Relaxed structures from a DFT study of gaseous GaCl(OiPr); name: chloro(isopropoxo)gallium

They can include metastable forms and fragments. An ion may have rearranged or come apart. Learned potentials proposed many of the starting structures.

The neutral form of GaCl(OiPr) (3 C, 1 Cl, 1 Ga, 7 H and 1 O atoms, doublet), relaxed in ωB97X-D3(BJ):
13
pbc="F F F"
Ga -0.42 2.32 -0.348
Cl -1.878 3.912 -0.455
C 0.338 -0.833 -1.185
C -0.381 -0.492 0.116
C 0.574 -0.415 1.304
O -1.134 0.709 -0.014
H -0.374 -0.855 -2.024
H 1.113 -0.078 -1.406
H 0.833 -1.816 -1.121
H -1.129 -1.28 0.319
H 0.027 -0.141 2.219
H 1.353 0.347 1.121
H 1.078 -1.379 1.474

The cation of GaCl(OiPr) (3 C, 1 Cl, 1 Ga, 7 H and 1 O atoms, charge +1, singlet), relaxed in ωB97X-D3(BJ):
13
pbc="F F F"
Ga -1.19 1.859 -0.584
Cl -1.279 3.539 -1.716
C 0.353 -0.346 -1.072
C -0.344 -0.577 0.26
C 0.591 -0.65 1.448
O -1.296 0.53 0.481
H -0.374 -0.313 -1.907
H 0.95 0.595 -1.033
H 1.077 -1.136 -1.325
H -0.982 -1.473 0.205
H 0.02 -0.737 2.383
H 1.233 0.244 1.505
H 1.24 -1.535 1.357

The anion of GaCl(OiPr) (3 C, 1 Cl, 1 Ga, 7 H and 1 O atoms, charge -1, singlet), relaxed in ωB97X-D3(BJ):
13
pbc="F F F"
Ga 0.417 0.151 2.978
Cl -0.512 2.326 2.415
C -1.264 -0.123 -0.307
C 0.223 0.069 0.006
C 1.102 -0.518 -1.103
O 0.555 -0.533 1.226
H -1.869 0.347 0.484
H -1.504 -1.2 -0.344
H -1.54 0.336 -1.274
H 0.408 1.162 0.051
H 0.89 -0.05 -2.082
H 2.166 -0.364 -0.863
H 0.928 -1.605 -1.188
